Relaxed point defects in SrMo2As2O12 (P21/c)

Each is one defect in a periodic cell, named by the atoms that it adds and removes. Nearby atoms may have rearranged, and its site needn't be the most stable one. Unless it was free, the lattice is the bulk crystal's, which may come from another functional.

N in place of one O atom (As8Mo8NO47Sr4, charge +1), loosely relaxed in r2SCAN:
68
Lattice="6.5807 -6.8756 -0.0123 6.5807 6.8756 -0.0123 -0.2804 0 10.539" pbc="T T T"
O 5.129 -2.182 0.284
O 5.111 4.714 0.284
O 7.946 4.68 1.044
O 7.958 -2.262 1.384
O 3.553 2.75 1.388
O 10.065 2.813 1.448
O 6.171 -4.399 1.585
Mo 8.2 -3.924 1.648
As 4.957 -3.217 1.609
As 4.936 3.699 1.622
O 6.24 2.6 1.672
Mo 8.182 3.134 1.735
O 1.569 0.763 1.758
O 4.826 0.043 1.871
O 11.401 0.031 1.915
O 8.131 0.982 2.113
O 4.945 -2.463 3.13
O 4.9 4.434 3.153
As 1.556 0.128 3.302
O 8.188 3.5 3.397
N 8.171 -4.091 3.475
Mo 4.881 -0.323 3.525
O 6.8 -0.848 3.632
Mo 11.369 -0.338 3.57
As 8.086 0.282 3.64
O 6.815 6.056 3.665
O 2.95 -0.668 3.794
O 9.5 -0.658 3.835
O 5.073 1.23 4.216
O 11.623 1.209 4.269
O 1.508 1.677 4.305
O 7.922 1.28 4.983
Sr 6.291 -3.298 5.235
Sr 6.434 3.408 5.274
O 11.588 -1.27 5.549
O 4.88 -1.21 5.562
O 7.786 -1.209 6.298
O 1.291 -1.096 6.338
O 9.962 0.63 6.709
O 3.333 0.73 6.786
O 6.141 -6.015 6.943
As 11.407 -0.253 6.88
As 4.771 -0.209 6.914
O 6.081 0.874 6.942
Mo 8.061 0.335 6.996
O 4.699 -3.424 7.149
O 4.659 3.411 7.146
Mo 1.49 0.349 7.226
O 7.993 -4.436 7.406
O 8.01 2.442 7.367
O 11.365 -0.964 8.408
O 4.713 -0.949 8.431
O 8.052 -0.034 8.652
Mo 4.666 -3.073 8.815
O 1.502 -0.147 8.831
Mo 4.705 3.775 8.804
O 6.652 4.266 8.826
As 7.954 -3.61 8.89
O 6.655 -2.529 8.859
As 7.941 3.159 8.897
O 2.787 -2.79 9.075
O 9.383 -2.719 9.061
O 4.902 -4.637 9.472
O 4.903 2.222 9.495
O 7.782 -4.644 10.225
O 7.774 2.17 10.244
Sr 6.267 0.048 10.523
Sr 12.678 0.072 10.476

N in place of one O atom (As8Mo8NO47Sr4, charge +3, atomic moments summing to 1.6 μB), loosely relaxed in r2SCAN:
68
Lattice="6.5807 -6.8756 -0.0123 6.5807 6.8756 -0.0123 -0.2804 0 10.539" pbc="T T T"
O 5.162 -2.151 0.307
O 5.025 4.71 0.31
O 8.091 -2.417 1.257
Mo 8.257 -4.076 1.446
O 3.593 2.651 1.449
O 10.092 2.871 1.466
O 8.069 4.874 1.471
As 5.02 -3.167 1.632
O 1.478 0.655 1.591
O 6.248 -4.354 1.655
O 6.318 2.711 1.747
As 4.936 3.722 1.66
O 11.508 0.042 1.932
O 4.937 0.072 1.867
Mo 8.26 2.901 1.891
O 8.188 1.008 2.216
As 1.57 -0.678 2.603
O 4.957 -2.463 3.16
O 4.854 4.416 3.186
N 8.357 -4.145 3.449
Mo 4.862 -0.31 3.517
O 8.34 3.357 3.508
O 6.824 -0.88 3.613
O 2.937 -0.638 3.603
Mo 11.468 -0.316 3.589
O 6.871 6.11 3.701
O 9.553 -0.688 3.806
As 8.118 0.198 3.754
O 5.064 1.221 4.245
O 11.581 1.24 4.299
O 8.371 -4.796 4.458
O 7.923 1.271 5.022
Sr 6.078 -3.396 5.337
Sr 6.402 3.379 5.362
O 11.591 -1.273 5.532
O 4.855 -1.208 5.539
O 7.778 -1.187 6.35
O 1.244 -1.234 6.444
O 9.934 0.647 6.712
O 3.277 0.7 6.737
O 6.112 -6.042 6.944
As 11.362 -0.263 6.86
As 4.732 -0.199 6.887
O 6.051 0.874 6.978
Mo 8.041 0.349 7.058
O 4.482 -3.446 7.179
Mo 1.452 0.274 7.202
O 4.645 3.378 7.164
O 7.938 -4.443 7.313
O 7.97 2.467 7.463
O 11.287 -0.99 8.379
O 4.661 -0.946 8.408
O 8.056 -0.011 8.716
As 7.907 -3.578 8.754
Mo 4.577 -3.034 8.821
O 6.584 -2.535 8.774
O 1.477 -0.109 8.837
Mo 4.657 3.776 8.808
O 6.59 4.303 8.922
O 9.33 -2.71 9.024
As 7.905 3.225 8.967
O 2.729 -2.702 9.185
O 4.829 -4.579 9.531
O 4.843 2.236 9.539
O 7.764 -4.626 10.124
Sr 12.501 0.125 10.314
Sr 6.128 0.113 10.369
O 7.754 2.282 10.357

N in place of one O atom (As8Mo8NO47Sr4, atomic moments summing to 0.7 μB), loosely relaxed in r2SCAN:
68
Lattice="6.5807 -6.8756 -0.0123 6.5807 6.8756 -0.0123 -0.2804 0 10.539" pbc="T T T"
O 5.08 -2.181 0.283
O 5.113 4.71 0.269
O 7.966 -2.226 0.994
O 7.97 4.654 1.003
O 3.516 2.805 1.452
O 10.083 2.784 1.46
As 4.935 -3.184 1.635
As 4.95 3.716 1.615
O 6.233 -4.279 1.669
Mo 8.207 -3.769 1.706
O 6.232 2.602 1.667
Mo 8.19 3.109 1.715
O 11.426 0.055 1.847
O 4.867 0.044 1.862
O 1.558 0.999 2.09
O 8.125 0.992 2.091
O 4.899 4.441 3.141
O 4.891 -2.445 3.153
O 8.212 -3.383 3.36
O 8.192 3.492 3.371
Mo 4.841 -0.319 3.522
Mo 11.418 -0.319 3.505
O 6.804 -0.851 3.589
As 1.508 0.28 3.621
As 8.087 0.268 3.617
O 6.804 6.042 3.565
O 2.947 -0.621 3.778
O 9.527 -0.632 3.776
O 5.077 1.227 4.223
O 11.648 1.226 4.21
O 1.34 1.29 4.957
O 7.921 1.267 4.963
Sr 6.452 -3.415 5.206
Sr 6.451 3.445 5.246
O 4.945 -1.261 5.538
O 11.556 -1.274 5.521
O 1.251 -1.198 6.276
O 7.802 -1.237 6.314
O 9.946 0.628 6.683
O 3.359 0.674 6.708
O 6.085 -6.033 6.926
As 4.778 -0.262 6.885
As 11.383 -0.274 6.866
Mo 1.468 0.348 6.982
Mo 8.056 0.327 6.983
O 6.089 0.826 6.952
O 4.713 3.373 7.121
O 4.836 -3.475 7.164
O 7.963 -4.392 7.35
O 7.988 2.445 7.359
O 4.691 -0.988 8.402
O 11.329 -1.001 8.39
O 1.474 -0.03 8.638
O 8.112 -0.018 8.645
Mo 4.659 -3.137 8.825
Mo 4.705 3.745 8.78
O 6.656 4.29 8.838
As 7.946 -3.694 8.893
As 7.935 3.172 8.887
O 2.77 -2.766 9.046
O 9.416 -2.833 9.049
N 6.629 -2.491 9.022
O 4.872 -4.687 9.525
O 4.954 2.205 9.49
O 7.792 -4.716 10.231
O 7.784 2.168 10.23
Sr 6.313 -0.029 10.484
Sr 6.307 6.857 10.505

N in place of one O atom (As8Mo8NO47Sr4, charge +2, atomic moments summing to 0.8 μB), loosely relaxed in r2SCAN:
68
Lattice="6.5807 -6.8756 -0.0123 6.5807 6.8756 -0.0123 -0.2804 0 10.539" pbc="T T T"
O 5.135 -2.168 0.286
O 5.098 4.726 0.307
O 3.625 2.644 1.314
O 8.017 -2.399 1.398
O 10.053 2.887 1.464
O 8.087 4.877 1.467
O 6.154 -4.437 1.603
Mo 8.237 -4.063 1.615
As 5.014 -3.199 1.61
O 1.467 0.648 1.62
As 4.898 3.708 1.634
O 6.328 2.734 1.739
O 11.472 0.012 1.934
O 4.937 0.065 1.858
Mo 8.232 2.909 1.895
O 8.194 0.996 2.214
As 1.566 -0.689 2.612
O 4.971 -2.465 3.132
O 4.833 4.397 3.173
N 8.348 -4.182 3.451
Mo 4.857 -0.323 3.507
O 8.31 3.355 3.517
O 6.816 -0.874 3.626
O 2.937 -0.66 3.612
Mo 11.459 -0.349 3.588
As 8.119 0.195 3.748
O 6.86 6.062 3.698
O 9.543 -0.705 3.833
O 5.058 1.211 4.235
O 11.585 1.209 4.295
O 8.354 -4.692 4.565
O 7.931 1.274 5.016
Sr 6.144 -3.401 5.291
Sr 6.364 3.362 5.362
O 11.593 -1.279 5.549
O 4.863 -1.209 5.529
O 7.777 -1.176 6.336
O 1.243 -1.181 6.411
O 9.942 0.642 6.716
O 3.298 0.715 6.731
O 6.112 -6.017 6.935
As 11.381 -0.256 6.87
As 4.745 -0.192 6.871
Mo 8.052 0.355 7.049
O 6.059 0.888 6.951
O 4.537 -3.417 7.138
Mo 1.467 0.315 7.195
O 4.62 3.415 7.174
O 7.958 -4.439 7.368
O 7.979 2.459 7.445
O 11.306 -0.965 8.396
O 4.681 -0.931 8.394
O 8.049 -0.01 8.708
As 7.91 -3.617 8.844
Mo 4.604 -3.034 8.792
O 6.594 -2.545 8.793
O 1.485 -0.101 8.82
Mo 4.66 3.79 8.828
As 7.915 3.231 8.948
O 6.61 4.314 8.875
O 2.742 -2.694 9.125
O 9.34 -2.729 9.07
O 4.787 -4.597 9.47
O 4.908 2.241 9.518
O 7.718 -4.643 10.174
Sr 12.523 0.205 10.349
O 7.759 2.289 10.337
Sr 6.136 0.074 10.371

N in place of one O atom (As16Mo16NO95Sr8, charge -1), relaxed in r2SCAN:
136
Lattice="-13.1615 0 0.0245 0 13.7512 0 -6.3004 6.8756 -10.5268" pbc="T T T"
Sr -19.444 6.918 -10.481
Sr -12.887 6.896 -10.509
Sr -19.335 13.583 -10.446
O -7.806 11.553 -10.251
O -14.337 11.574 -10.229
O -14.356 18.461 -10.222
O -7.773 18.457 -10.232
O -11.498 11.545 -9.498
O -18.126 11.584 -9.493
O -18.083 18.401 -9.49
O -11.505 18.405 -9.501
O -15.927 9.642 -9.09
O -9.398 9.677 -9.045
O -15.955 16.552 -9.04
O -9.377 16.552 -9.049
As -14.538 10.562 -8.886
As -7.932 10.554 -8.894
As -14.519 17.459 -8.878
As -7.936 17.455 -8.888
O -6.688 9.424 -8.838
O -13.216 9.478 -8.833
Mo -11.273 10.004 -8.779
O -13.234 16.345 -8.835
O -6.648 16.347 -8.835
Mo -17.851 16.863 -8.769
Mo -11.269 16.864 -8.785
Mo -17.847 10.03 -8.686
O -8.028 13.812 -8.662
O -14.621 6.925 -8.625
O -8.055 6.919 -8.64
O -14.637 13.805 -8.64
O -17.909 7.859 -8.39
O -11.328 7.87 -8.407
O -17.894 14.755 -8.379
O -11.332 14.752 -8.414
O -14.55 11.32 -7.365
O -7.994 11.328 -7.385
O -14.566 18.184 -7.351
O -7.988 18.176 -7.36
O -11.274 10.38 -7.119
N -4.65 10.433 -7.097
O -11.278 17.245 -7.129
O -4.69 17.25 -7.138
Mo -8.044 6.545 -6.983
Mo -14.633 6.551 -6.968
Mo -14.628 13.418 -6.985
Mo -8.044 13.43 -7.008
O -12.662 6.029 -6.923
O -6.086 6.029 -6.926
As -11.374 7.14 -6.884
As -4.797 7.151 -6.894
O -12.658 12.908 -6.94
O -6.09 12.933 -6.925
As -11.374 14.021 -6.888
As -4.79 14.022 -6.881
O -16.517 6.239 -6.693
O -9.941 6.229 -6.714
O -16.512 13.13 -6.683
O -9.939 13.116 -6.735
O -14.389 8.093 -6.258
O -7.82 8.086 -6.27
O -14.378 14.957 -6.263
O -7.827 14.973 -6.281
O -11.536 8.145 -5.54
O -4.968 8.116 -5.523
O -11.535 15.025 -5.549
O -4.954 15.029 -5.538
Sr -13.03 10.313 -5.263
Sr -6.411 10.322 -5.283
Sr -6.447 17.178 -5.251
Sr -13.02 17.172 -5.227
O -14.493 5.595 -4.953
O -7.922 5.591 -4.962
O -14.497 12.468 -4.954
O -7.924 12.47 -4.973
O -11.647 12.53 -4.258
O -11.641 5.647 -4.237
O -5.063 5.634 -4.23
O -5.07 12.536 -4.235
O -9.515 7.506 -3.792
O -2.935 7.497 -3.793
O -9.514 14.379 -3.788
O -2.934 14.375 -3.789
As -14.658 6.591 -3.603
As -8.083 6.593 -3.617
O -13.37 7.705 -3.571
O -6.794 7.701 -3.567
As -14.658 13.468 -3.609
As -8.081 13.468 -3.63
O -13.375 14.584 -3.565
O -6.797 14.585 -3.574
Mo -11.408 7.19 -3.526
Mo -4.828 7.18 -3.527
Mo -11.408 14.066 -3.525
Mo -4.828 14.074 -3.518
O -14.795 3.368 -3.376
O -8.177 3.378 -3.371
O -14.755 10.241 -3.358
O -8.181 10.244 -3.372
O -11.465 2.426 -3.173
O -4.896 2.432 -3.148
O -11.47 9.303 -3.134
O -4.886 9.3 -3.142
O -8.139 5.87 -2.092
O -1.546 5.863 -2.109
O -8.125 12.74 -2.102
O -1.539 12.743 -2.107
O -11.394 6.806 -1.871
O -4.835 6.812 -1.866
O -11.407 13.659 -1.879
O -4.836 13.694 -1.861
Mo -8.204 3.747 -1.709
Mo -1.612 3.742 -1.738
O -12.815 4.246 -1.699
O -6.229 4.28 -1.674
Mo -8.182 10.625 -1.719
Mo -1.598 10.622 -1.724
O -6.217 11.147 -1.664
As -11.527 3.124 -1.62
As -4.942 3.172 -1.625
As -11.514 10.02 -1.603
As -4.933 10.03 -1.62
O -12.796 11.14 -1.649
O -10.089 4.047 -1.473
O -3.509 4.079 -1.474
O -3.496 10.937 -1.456
O -10.076 10.929 -1.448
O -7.948 2.204 -1.009
O -1.4 2.197 -1.032
O -7.946 9.085 -1.002
O -1.368 9.089 -1.011
O -11.699 2.086 -0.339
O -5.101 2.168 -0.281
O -11.67 9.02 -0.258
O -5.099 9.032 -0.273
Sr -6.579 6.847 0.012

F in place of one O atom (As8FMo8O47Sr4, charge -1), loosely relaxed in r2SCAN:
68
Lattice="6.5807 -6.8756 -0.0123 6.5807 6.8756 -0.0123 -0.2804 0 10.539" pbc="T T T"
O 7.608 -4.626 0.144
O 5.045 4.701 0.236
O 5.266 -2.245 0.35
O 7.983 4.655 1.015
O 8.033 -2.2 1.154
O 3.481 2.728 1.378
O 10.124 2.793 1.44
Mo 8.15 -3.839 1.578
O 6.222 2.6 1.617
As 4.897 3.671 1.558
As 4.942 -3.133 1.738
Mo 8.226 3.089 1.67
O 11.457 0.036 1.84
O 4.726 0.079 1.892
O 1.511 0.873 2.113
O 8.086 0.988 2.072
O 6.229 -4.112 2.253
O 4.814 4.39 3.086
O 4.66 -2.347 3.207
O 8.248 3.444 3.336
F 8.381 -3.518 3.511
O 6.725 -0.844 3.542
Mo 11.337 -0.379 3.488
Mo 4.757 -0.291 3.557
As 1.43 0.175 3.622
As 8.028 0.256 3.599
O 6.733 5.923 3.603
O 9.447 -0.688 3.699
O 2.893 -0.646 3.905
O 11.515 1.155 4.22
O 5.03 1.249 4.261
O 1.241 1.228 4.91
O 7.911 1.266 4.937
Sr 6.411 -3.474 5.113
Sr 6.545 3.549 5.175
O 11.468 -1.268 5.51
O 4.967 -1.27 5.56
O 1.193 -1.154 6.287
O 7.815 -1.184 6.252
O 6.041 -5.944 6.797
As 11.39 -0.223 6.836
O 3.379 0.608 6.759
O 9.917 0.629 6.777
As 4.82 -0.294 6.921
Mo 1.457 0.446 6.896
O 6.085 0.843 6.937
O 8.026 -4.361 6.98
Mo 8.025 0.33 7.018
O 4.712 -3.532 7.122
O 5.002 3.38 7.059
O 8.024 2.456 7.387
O 4.848 -1.021 8.445
O 11.508 -0.944 8.357
O 9.534 -2.659 8.611
O 1.357 0.224 8.598
As 8.213 -3.911 8.682
O 7.96 -0.081 8.668
Mo 4.773 3.816 8.687
Mo 4.89 -3.204 8.781
O 6.757 -2.836 8.763
As 8.06 3.22 8.901
O 6.765 4.324 8.931
O 2.921 -2.791 9.097
O 4.905 -4.765 9.493
O 4.822 2.263 9.464
O 7.833 2.181 10.232
Sr 6.173 0.16 10.522
Sr 6.31 6.742 10.478

F in place of one O atom (As8FMo8O47Sr4, atomic moments summing to 0.8 μB), loosely relaxed in r2SCAN:
68
Lattice="6.5807 -6.8756 -0.0123 6.5807 6.8756 -0.0123 -0.2804 0 10.539" pbc="T T T"
Sr 6.584 0.01 -0.001
O 5.084 -2.156 0.296
O 5.157 4.751 0.266
O 7.994 4.678 1.01
O 7.934 -2.135 1.073
O 3.492 2.854 1.358
O 10.089 2.793 1.469
As 4.929 -3.155 1.641
As 4.937 3.741 1.592
O 6.232 -4.249 1.698
Mo 8.181 -3.702 1.7
O 6.223 2.628 1.666
Mo 8.198 3.13 1.712
O 11.385 0.08 1.845
O 4.811 0.062 1.873
O 1.554 1.013 2.106
O 8.099 1.013 2.09
O 4.85 4.449 3.123
O 4.877 -2.43 3.165
O 8.246 -3.398 3.376
O 8.201 3.505 3.37
Mo 4.804 -0.32 3.531
Mo 11.381 -0.302 3.503
O 6.774 -0.83 3.581
As 1.482 0.269 3.611
As 8.055 0.289 3.616
O 6.767 6.041 3.559
O 2.912 -0.642 3.798
O 9.494 -0.613 3.773
O 5.028 1.225 4.238
O 11.626 1.233 4.217
O 1.312 1.247 4.983
O 7.896 1.293 4.957
Sr 6.416 3.444 5.18
Sr 6.515 -3.367 5.266
O 4.944 -1.288 5.541
O 11.484 -1.269 5.509
O 7.808 -1.204 6.248
O 1.171 -1.289 6.269
O 3.314 0.587 6.686
O 9.908 0.656 6.73
O 6.062 -6.071 6.91
As 4.769 -0.29 6.888
As 11.326 -0.274 6.857
Mo 1.407 0.273 6.92
O 6.051 0.833 6.908
Mo 8.002 0.334 6.983
O 4.83 3.413 7.122
O 4.847 -3.498 7.171
O 7.956 -4.493 7.421
O 7.964 2.441 7.37
O 4.743 -0.981 8.421
O 11.315 -0.99 8.39
O 7.995 -0.068 8.633
O 1.479 -0.017 8.624
Mo 4.763 -3.144 8.831
Mo 4.829 3.8 8.781
As 8.005 3.184 8.887
O 6.754 4.346 8.879
O 2.862 -2.793 9.006
F 6.593 -2.61 8.992
As 2.106 2.413 8.984
O 9.499 -2.913 9.051
O 4.864 -4.694 9.547
O 5.042 2.238 9.486
O 7.826 2.188 10.234
O 7.636 -4.655 10.298
Sr 12.837 0.04 10.512

F in place of one O atom (As16FMo16O95Sr8, charge +1), relaxed in r2SCAN:
136
Lattice="-13.1615 0 0.0245 0 13.7512 0 -6.3004 6.8756 -10.5268" pbc="T T T"
Sr -12.883 13.784 -10.512
O -14.378 11.592 -10.218
O -7.752 11.611 -10.224
O -7.797 18.443 -10.243
O -14.364 18.466 -10.23
O -18.056 11.488 -9.472
O -11.511 11.52 -9.499
O -18.095 18.412 -9.488
O -11.501 18.41 -9.504
O -9.357 9.679 -9.06
O -9.38 16.54 -9.054
O -15.985 9.724 -8.976
Mo -17.862 9.884 -8.993
O -15.961 16.557 -9.044
As -14.495 10.61 -8.863
As -7.954 10.622 -8.881
As -7.948 17.449 -8.889
As -14.524 17.465 -8.887
O -13.244 9.466 -8.828
O -6.62 9.528 -8.824
Mo -11.264 9.984 -8.782
O -6.656 16.344 -8.849
O -13.237 16.353 -8.834
Mo -17.849 16.871 -8.774
Mo -11.27 16.87 -8.789
O -8.02 6.937 -8.659
O -14.631 6.945 -8.638
O -14.623 13.812 -8.624
O -8.049 13.811 -8.63
O -17.905 7.893 -8.383
O -11.328 7.881 -8.404
O -17.917 14.75 -8.399
O -11.336 14.75 -8.408
O -14.567 18.197 -7.362
O -7.986 18.195 -7.374
O -14.571 11.31 -7.337
O -7.99 11.308 -7.345
F -4.699 10.319 -7.152
O -11.269 10.368 -7.13
O -11.269 17.249 -7.133
O -4.69 17.248 -7.143
Mo -14.623 6.56 -6.983
Mo -8.045 6.56 -7.001
Mo -14.632 13.443 -6.966
Mo -8.049 13.443 -6.972
O -12.662 6.039 -6.93
O -6.077 6.036 -6.948
As -4.793 7.143 -6.88
As -11.373 7.151 -6.877
O -12.669 12.911 -6.92
O -6.081 12.901 -6.944
As -11.38 14.022 -6.885
As -4.798 14.022 -6.897
O -16.521 6.24 -6.716
O -9.934 6.247 -6.728
O -16.523 13.11 -6.713
O -9.94 13.12 -6.713
O -14.393 8.097 -6.262
O -7.805 8.1 -6.287
O -14.404 14.986 -6.259
O -7.809 14.984 -6.268
O -4.952 8.164 -5.556
O -4.961 15.021 -5.553
O -11.538 8.148 -5.531
O -11.547 15.019 -5.534
Sr -6.428 3.448 -5.271
Sr -6.448 10.309 -5.259
Sr -13.04 17.202 -5.295
Sr -13.016 10.301 -5.232
O -14.505 5.6 -4.958
O -7.917 5.607 -4.975
O -14.496 12.482 -4.955
O -7.918 12.487 -4.966
O -11.647 5.655 -4.219
O -5.066 5.664 -4.245
O -11.636 12.52 -4.216
O -5.063 12.524 -4.241
O -9.519 7.512 -3.782
O -2.937 7.511 -3.794
O -9.523 14.392 -3.787
O -2.938 14.394 -3.8
As -14.663 6.603 -3.615
As -8.081 6.608 -3.63
O -13.378 7.715 -3.56
O -6.795 7.721 -3.579
As -14.666 13.486 -3.615
As -8.081 13.486 -3.618
O -13.371 14.593 -3.565
O -6.792 14.597 -3.575
Mo -11.41 7.197 -3.506
Mo -4.83 7.201 -3.523
Mo -11.411 14.068 -3.531
Mo -4.83 14.066 -3.534
O -8.182 3.376 -3.372
O -14.778 10.248 -3.375
O -8.189 10.261 -3.38
O -14.73 3.38 -3.34
O -11.471 2.471 -3.162
O -4.896 9.314 -3.153
O -4.885 2.44 -3.148
O -11.477 9.316 -3.136
O -8.117 5.873 -2.103
O -1.546 5.868 -2.111
O -8.134 12.759 -2.095
O -1.553 12.751 -2.116
O -4.832 6.816 -1.868
O -11.418 13.733 -1.861
O -4.828 13.693 -1.876
O -11.416 6.829 -1.847
As -11.495 3.248 -1.685
Mo -8.15 3.77 -1.724
Mo -1.612 3.772 -1.718
O -6.209 4.274 -1.66
Mo -8.198 10.639 -1.723
Mo -1.626 10.625 -1.745
O -12.817 11.161 -1.659
O -6.232 11.159 -1.674
As -4.931 3.146 -1.618
O -12.783 4.331 -1.617
As -4.946 10.046 -1.63
As -11.521 10.054 -1.615
O -10.09 10.967 -1.454
O -3.508 10.952 -1.472
O -10.066 4.11 -1.434
O -3.493 4.055 -1.446
O -7.959 2.232 -0.99
O -1.317 2.247 -0.985
O -7.962 9.1 -1.008
O -1.387 9.086 -1.031
O -11.649 2.233 -0.274
O -5.098 2.154 -0.269
O -5.103 9.046 -0.283
O -11.685 9.055 -0.269
Sr -0.047 6.972 -0.016
Sr -13.2 13.612 -0.043
Sr -6.568 13.722 0.01

F in place of one O atom (As8FMo8O47Sr4, charge +1), loosely relaxed in HSE06:
68
Lattice="6.5807 -6.8756 -0.0123 6.5807 6.8756 -0.0123 -0.2804 0 10.539" pbc="T T T"
O 5.123 -2.151 0.289
O 5.06 4.688 0.279
O 8.005 -2.289 1.035
O 7.944 4.616 1.007
Mo 8.181 -3.87 1.498
O 3.459 2.846 1.534
O 10.096 2.818 1.454
As 4.927 -3.136 1.629
As 4.948 3.72 1.638
O 6.27 -4.208 1.68
O 6.207 2.597 1.657
Mo 8.196 3.094 1.712
O 4.832 0.057 1.903
O 11.466 0.054 1.877
O 1.548 1.018 2.132
O 8.116 1.009 2.102
O 4.897 4.444 3.147
O 4.897 -2.436 3.152
O 8.177 3.477 3.344
F 8.181 -3.449 3.357
Mo 4.84 -0.317 3.543
Mo 11.417 -0.313 3.518
O 6.8 -0.834 3.575
As 1.509 0.266 3.648
As 8.086 0.272 3.621
O 6.801 6.05 3.589
O 9.53 -0.616 3.75
O 2.946 -0.62 3.787
O 5.062 1.205 4.242
O 11.638 1.213 4.215
O 1.344 1.268 4.985
O 7.92 1.256 4.968
Sr 6.411 -3.444 5.214
Sr 6.452 3.432 5.254
O 4.952 -1.267 5.549
O 11.544 -1.261 5.528
O 1.252 -1.212 6.318
O 7.825 -1.216 6.296
O 9.935 0.618 6.737
O 3.35 0.617 6.754
O 6.089 -6.05 6.928
As 4.79 -0.276 6.894
As 11.376 -0.268 6.87
O 6.081 0.818 6.943
Mo 1.464 0.319 6.994
Mo 8.045 0.313 6.989
O 4.691 3.375 7.146
O 4.745 -3.49 7.18
O 7.984 -4.419 7.359
O 7.984 2.429 7.372
O 4.747 -1.012 8.413
O 11.348 -1.018 8.384
O 1.44 -0.013 8.647
O 8.029 -0.049 8.629
As 7.961 -3.633 8.826
Mo 4.687 -3.1 8.809
Mo 4.717 3.762 8.774
O 6.672 -2.567 8.893
As 7.952 3.149 8.889
O 6.657 4.251 8.855
O 2.808 -2.833 9.064
O 9.397 -2.786 9.05
O 4.969 -4.609 9.533
O 4.898 2.237 9.495
O 7.815 -4.635 10.242
O 7.778 2.165 10.236
Sr 6.22 0.098 10.494
Sr 6.247 6.76 10.465

F in place of one O atom (As8FMo8O47Sr4, atomic moments summing to 1 μB), loosely relaxed in HSE06:
68
Lattice="6.5807 -6.8756 -0.0123 6.5807 6.8756 -0.0123 -0.2804 0 10.539" pbc="T T T"
O 5.104 -2.176 0.273
O 5.118 4.697 0.273
O 7.933 -2.243 1.016
O 7.966 4.645 1.015
O 3.54 2.785 1.436
Mo 8.182 -3.808 1.523
O 10.069 2.827 1.455
As 4.93 -3.162 1.625
As 4.941 3.698 1.617
O 6.194 -4.266 1.724
O 6.244 2.611 1.654
Mo 8.189 3.12 1.719
O 11.418 0.038 1.872
O 4.837 0.057 1.882
O 1.531 1.011 2.115
O 8.128 1.006 2.106
O 4.869 -2.41 3.135
O 4.91 4.439 3.132
F 8.261 -3.432 3.433
O 8.181 3.493 3.358
Mo 4.824 -0.319 3.52
Mo 11.405 -0.338 3.51
O 6.791 -0.833 3.575
As 1.493 0.28 3.627
As 8.083 0.265 3.617
O 6.792 6.05 3.583
O 2.938 -0.6 3.78
O 9.518 -0.634 3.764
O 5.067 1.203 4.225
O 11.622 1.186 4.216
O 1.328 1.262 4.98
O 7.924 1.256 4.964
Sr 6.452 -3.42 5.159
Sr 6.428 3.423 5.232
O 4.946 -1.265 5.537
O 11.528 -1.277 5.534
O 1.245 -1.213 6.301
O 7.819 -1.207 6.281
O 3.348 0.617 6.742
O 9.931 0.61 6.742
O 6.082 -6.055 6.914
As 4.788 -0.275 6.882
As 11.374 -0.277 6.874
O 6.078 0.823 6.919
Mo 1.457 0.321 6.979
Mo 8.04 0.32 6.98
O 4.769 -3.479 7.155
O 4.727 3.389 7.162
O 7.986 -4.429 7.343
O 7.981 2.425 7.367
O 4.757 -1.003 8.402
O 11.353 -1.009 8.393
O 8.012 -0.05 8.619
O 1.433 -0.025 8.627
As 7.965 -3.682 8.842
Mo 4.715 -3.109 8.793
Mo 4.725 3.764 8.8
O 6.679 -2.59 8.862
As 7.965 3.157 8.883
O 6.676 4.26 8.852
O 2.823 -2.827 9.024
O 9.405 -2.812 9.031
O 4.941 -4.634 9.494
O 4.935 2.233 9.495
O 7.789 -4.687 10.197
O 7.798 2.171 10.229
Sr 6.257 0.052 10.516
Sr 6.278 6.845 10.519

F in place of one O atom (As8FMo8O47Sr4, charge -1), loosely relaxed in HSE06:
68
Lattice="6.5807 -6.8756 -0.0123 6.5807 6.8756 -0.0123 -0.2804 0 10.539" pbc="T T T"
O 7.6 -4.645 0.192
O 5.033 4.699 0.23
O 5.252 -2.251 0.348
O 7.987 4.63 1.018
O 8.024 -2.235 1.145
O 3.473 2.747 1.39
O 10.111 2.802 1.455
Mo 8.142 -3.85 1.59
O 6.216 2.614 1.594
As 4.891 3.675 1.552
As 4.929 -3.132 1.736
Mo 8.215 3.084 1.668
O 11.474 0.026 1.862
O 4.747 0.071 1.907
O 1.507 0.877 2.138
O 8.074 0.991 2.08
O 6.22 -4.098 2.243
O 4.832 4.399 3.073
O 4.663 -2.334 3.193
O 8.218 3.432 3.317
F 8.364 -3.522 3.52
Mo 11.347 -0.381 3.491
O 6.728 -0.835 3.553
Mo 4.762 -0.293 3.554
As 1.438 0.175 3.639
As 8.032 0.252 3.599
O 6.738 5.937 3.624
O 9.458 -0.671 3.688
O 2.904 -0.632 3.899
O 11.524 1.134 4.214
O 5.029 1.229 4.251
O 1.249 1.219 4.927
O 7.915 1.254 4.937
Sr 6.436 -3.465 5.116
Sr 6.546 3.549 5.182
O 11.466 -1.26 5.512
O 4.964 -1.259 5.557
O 7.821 -1.169 6.263
O 1.208 -1.132 6.301
O 6.044 -5.957 6.798
As 11.389 -0.221 6.835
O 3.37 0.603 6.777
O 9.911 0.61 6.792
As 4.81 -0.288 6.915
Mo 1.454 0.447 6.907
O 6.083 0.831 6.926
O 8.025 -4.363 6.978
Mo 8.019 0.332 7.013
O 4.733 -3.528 7.136
O 5.018 3.397 7.07
O 8.012 2.444 7.398
O 11.519 -0.948 8.348
O 4.842 -1.023 8.429
O 9.547 -2.655 8.572
O 7.943 -0.077 8.643
O 1.345 0.224 8.587
As 8.215 -3.887 8.662
Mo 4.771 3.825 8.678
Mo 4.894 -3.196 8.776
O 6.753 -2.829 8.76
As 8.058 3.213 8.902
O 6.764 4.309 8.936
O 2.924 -2.815 9.08
O 4.822 2.293 9.445
O 4.92 -4.741 9.476
O 7.838 2.182 10.233
Sr 6.17 0.154 10.515
Sr 6.307 6.72 10.479
